Relaxed structures: P-3m1 CaZn2P2(0001) on P41212 SiO2(001)

5 cells of CaZn2P2(0001) on 3 of SiO2(001), with [1-100] along [110]; the film is strained by +5.0% and +1.0% in the plane and −1.5% along its normal. The learned potential PET-MAD placed the film on the substrate, for up to three pairs of terminations. DFT then relaxed up to 6 Å on each side of the interface, with the rest of the substrate held and the rest of the film rigid, and the same atoms of each slab alone.

The strained slab of P-3m1 CaZn2P2(0001) alone (20 Ca, 40 P and 40 Zn atoms), relaxed in r2SCAN+rVV10:
100
Lattice="4.9536 4.9536 0 -9.9073 4.9536 0 0 0 38.4" pbc="T T F"
Zn -1.774 1.379 6.99
Zn 2.189 2.371 6.99
Zn -4.747 4.351 6.991
Zn -0.784 5.341 6.991
Zn -3.755 8.315 6.991
P -4.074 2.049 7.315
P -0.113 3.041 7.313
P 3.851 4.032 7.314
P -7.047 5.022 7.314
P -3.085 6.013 7.313
Ca 0.536 0.715 9.197
Ca -2.436 3.687 9.197
Ca 1.526 4.678 9.195
Ca -5.409 6.66 9.195
Ca -1.445 7.65 9.197
P -1.769 1.38 10.938
P 2.194 2.371 10.938
P -4.741 4.352 10.938
P -0.778 5.343 10.938
P -3.75 8.315 10.938
Zn -4.068 2.053 11.61
Zn -0.105 3.043 11.61
Zn 3.858 4.034 11.61
Zn -7.04 5.025 11.61
Zn -3.077 6.015 11.61
Zn -1.767 1.377 13.421
Zn 2.196 2.367 13.421
Zn -4.739 4.349 13.421
Zn -0.776 5.34 13.421
Zn -3.748 8.312 13.421
P -4.069 2.049 14.099
P -0.107 3.04 14.099
P 3.856 4.031 14.099
P -7.042 5.021 14.099
P -3.079 6.012 14.099
Ca 0.551 0.725 15.859
Ca -2.421 3.697 15.859
Ca 1.542 4.688 15.859
Ca -5.393 6.67 15.859
Ca -1.431 7.66 15.859
P -1.764 1.385 17.62
P 2.199 2.376 17.62
P -4.736 4.357 17.62
P -0.773 5.348 17.62
P -3.745 8.32 17.62
Zn -4.068 2.053 18.297
Zn -0.105 3.043 18.297
Zn 3.858 4.034 18.297
Zn -7.04 5.025 18.297
Zn -3.077 6.015 18.297
Zn -1.767 1.377 20.107
Zn 2.196 2.367 20.107
Zn -4.739 4.349 20.107
Zn -0.776 5.34 20.107
Zn -3.748 8.312 20.107
P -4.069 2.049 20.786
P -0.107 3.04 20.786
P 3.856 4.031 20.786
P -7.042 5.021 20.786
P -3.079 6.012 20.786
Ca 0.551 0.725 22.545
Ca -2.421 3.697 22.545
Ca 1.542 4.688 22.545
Ca -5.393 6.67 22.545
Ca -1.431 7.66 22.545
P -1.764 1.385 24.307
P 2.199 2.376 24.307
P -4.736 4.357 24.307
P -0.773 5.348 24.307
P -3.745 8.32 24.307
Zn -4.068 2.053 24.983
Zn -0.105 3.043 24.983
Zn 3.858 4.034 24.983
Zn -7.04 5.025 24.983
Zn -3.077 6.015 24.983
Zn -1.767 1.377 26.794
Zn 2.196 2.367 26.794
Zn -4.739 4.349 26.794
Zn -0.776 5.34 26.794
Zn -3.748 8.312 26.794
P -4.067 2.05 27.47
P -0.104 3.041 27.47
P 3.859 4.031 27.47
P -7.039 5.022 27.47
P -3.076 6.013 27.47
Ca 0.562 0.735 29.209
Ca -2.41 3.707 29.209
Ca 1.552 4.697 29.209
Ca -5.383 6.679 29.209
Ca -1.42 7.67 29.209
P -1.766 1.383 31.093
P 2.197 2.373 31.093
P -4.738 4.355 31.093
P -0.775 5.346 31.093
P -3.748 8.318 31.093
Zn -4.067 2.051 31.41
Zn -0.104 3.042 31.41
Zn 3.859 4.033 31.41
Zn -7.039 5.024 31.41
Zn -3.077 6.014 31.41

The interface (20 Ca, 66 O, 40 P, 33 Si and 40 Zn atoms), relaxed in r2SCAN+rVV10:
199
Lattice="4.9536 4.9536 0 -9.9073 4.9536 0 0 0 60.48" pbc="T T F"
O -1.911 1.301 7.711
O -6.865 6.255 7.711
O -1.911 6.255 7.711
Si -8.001 5.896 8.637
Si -3.047 5.896 8.637
Si 1.907 5.896 8.637
O -8.646 4.457 8.936
O -3.693 4.457 8.936
O 1.261 4.457 8.936
O -3.732 1.936 9.708
O 1.221 1.936 9.708
O -3.732 6.889 9.708
Si -3.45 3.454 10.183
Si 1.504 3.454 10.183
Si -3.45 8.407 10.183
O -6.868 3.633 10.655
O -1.915 3.633 10.655
O 3.039 3.633 10.655
O -4.394 3.786 11.444
O 0.56 3.786 11.444
O -4.394 8.74 11.444
Si -5.921 3.989 11.911
Si -0.968 3.989 11.911
Si 3.986 3.989 11.911
O -6.139 5.525 12.354
O -1.185 5.525 12.354
O 3.769 5.525 12.354
O -1.302 3.046 13.175
O -6.256 7.999 13.175
O -1.302 7.999 13.175
Si -1.513 1.512 13.625
Si -6.466 6.466 13.625
Si -1.513 6.466 13.625
O -7.999 6.256 14.075
O -3.046 6.256 14.075
O 1.908 6.256 14.075
O -0.569 1.174 14.889
O -5.523 6.128 14.889
O -0.569 6.128 14.889
Si 0.964 0.964 15.339
Si -3.989 5.918 15.339
Si 0.964 5.918 15.339
O -8.733 4.385 15.789
O -3.779 4.385 15.789
O 1.174 4.385 15.789
O -3.651 1.908 16.603
O 1.302 1.908 16.603
O -3.651 6.862 16.603
Si -3.441 3.441 17.053
Si 1.512 3.441 17.053
Si -3.441 8.395 17.053
O -6.862 3.651 17.503
O -1.908 3.651 17.503
O 3.046 3.651 17.503
O -4.385 3.779 18.317
O 0.569 3.779 18.317
O -4.385 8.733 18.317
Si -5.918 3.989 18.767
Si -0.964 3.989 18.767
Si 3.989 3.989 18.767
O -6.128 5.523 19.217
O -1.174 5.523 19.217
O 3.779 5.523 19.217
O -1.302 3.046 20.031
O -6.256 7.999 20.031
O -1.302 7.999 20.031
Si -1.513 1.512 20.48
Si -6.466 6.466 20.48
Si -1.513 6.466 20.48
O -3.092 6.389 20.746
O -7.968 6.129 21.001
O 1.92 6.185 20.976
O -0.569 1.237 21.747
O -0.579 6.008 21.732
O -5.511 6.254 21.768
Si -3.947 5.992 22.041
O -3.738 4.395 22.194
Si -8.982 5.855 22.238
Si 0.961 5.901 22.252
O -4.095 9.287 22.77
O 1.333 4.47 22.937
O -3.386 6.834 23.302
O -3.774 2.051 23.41
O 1.275 1.886 23.471
Si -3.527 3.629 23.59
O -1.923 3.857 23.928
Si -3.499 8.326 23.947
Si 1.513 3.349 24.092
O -7.053 4.069 24.314
O -4.437 4.333 24.679
O 2.901 3.342 24.891
O 0.339 3.583 25.232
O -4.473 8.161 25.237
Si -1.228 3.362 25.265
Si -5.886 4.34 25.437
O -6.001 5.966 25.883
Si -5.875 7.614 25.878
O -2.091 2.661 26.304
O -5.921 3.213 26.509
P -6.042 8.293 28.035
Zn -1.419 7.145 28.063
Zn -2.457 2.997 28.214
Zn 1.479 4.066 28.285
Zn -9.296 5.096 28.301
Zn -5.371 5.849 28.301
P -3.059 5.374 28.625
P -0.07 2.363 28.813
P 0.874 6.298 28.805
P -7.129 4.436 28.991
Ca -4.725 3.687 30.526
Ca -0.803 4.723 30.509
Ca 3.129 5.83 30.601
Ca -7.76 6.658 30.631
Ca -3.632 7.581 30.553
P -2.434 3.07 32.334
P 1.542 4.047 32.309
P -9.39 5.014 32.307
P -5.4 6.031 32.306
P -1.429 7.012 32.336
Zn -0.13 2.382 32.999
Zn -7.065 4.363 32.999
Zn -3.102 5.354 32.999
Zn 0.861 6.345 32.999
Zn -6.074 8.326 32.999
Zn -2.426 3.053 34.809
Zn 1.536 4.044 34.809
Zn -9.362 5.034 34.809
Zn -5.399 6.025 34.809
Zn -1.436 7.016 34.809
P -0.127 2.384 35.488
P -7.062 4.365 35.488
P -3.099 5.356 35.488
P 0.864 6.347 35.488
P -6.071 8.328 35.488
Ca -4.747 3.708 37.247
Ca -0.784 4.698 37.247
Ca 3.179 5.689 37.247
Ca -7.719 6.68 37.247
Ca -3.756 7.671 37.247
P -2.435 3.05 39.009
P 1.528 4.041 39.009
P -9.37 5.032 39.009
P -5.407 6.023 39.009
P -1.444 7.013 39.009
Zn -0.13 2.382 39.686
Zn -7.065 4.363 39.686
Zn -3.102 5.354 39.686
Zn 0.861 6.345 39.686
Zn -6.074 8.326 39.686
Zn -2.426 3.053 41.496
Zn 1.536 4.044 41.496
Zn -9.362 5.034 41.496
Zn -5.399 6.025 41.496
Zn -1.436 7.016 41.496
P -0.127 2.384 42.175
P -7.062 4.365 42.175
P -3.099 5.356 42.175
P 0.864 6.347 42.175
P -6.071 8.328 42.175
Ca -4.747 3.708 43.934
Ca -0.784 4.698 43.934
Ca 3.179 5.689 43.934
Ca -7.719 6.68 43.934
Ca -3.756 7.671 43.934
P -2.435 3.05 45.696
P 1.528 4.041 45.696
P -9.37 5.032 45.696
P -5.407 6.023 45.696
P -1.444 7.013 45.696
Zn -0.13 2.382 46.372
Zn -7.065 4.363 46.372
Zn -3.102 5.354 46.372
Zn 0.861 6.345 46.372
Zn -6.074 8.326 46.372
Zn -2.426 3.053 48.183
Zn 1.536 4.044 48.183
Zn -9.362 5.034 48.183
Zn -5.399 6.025 48.183
Zn -1.436 7.016 48.183
P -0.128 2.381 48.859
P -7.063 4.363 48.859
P -3.1 5.353 48.859
P 0.863 6.344 48.859
P -6.072 8.325 48.859
Ca -4.757 3.697 50.597
Ca -0.794 4.688 50.597
Ca 3.169 5.678 50.597
Ca -7.729 6.669 50.597
Ca -3.766 7.66 50.597
P -2.432 3.053 52.482
P 1.531 4.043 52.482
P -9.367 5.034 52.482
P -5.405 6.025 52.482
P -1.442 7.015 52.482
Zn -0.129 2.381 52.799
Zn -7.064 4.363 52.799
Zn -3.101 5.354 52.799
Zn 0.862 6.344 52.799
Zn -6.074 8.326 52.799
